Relaxed structures: bilayer Sr3Fe2O5Br2

The layers stand free in vacuum.

One layer alone (2 Br, 2 Fe, 5 O and 3 Sr atoms), relaxed in r2SCAN+rVV10:
12
Lattice="3.9387 0 0 0 3.9387 0 0 0 37.8" pbc="T T F"
Br 0 0 20.151
Sr 1.969 1.969 21.584
O 1.969 0 23.165
O 0 1.969 23.165
Fe 0 0 23.396
O 0 0 25.292
Sr 1.969 1.969 25.291
Fe 0 0 27.188
O 1.969 0 27.419
O 0 1.969 27.419
Sr 1.969 1.969 29
Br 0 0 30.433
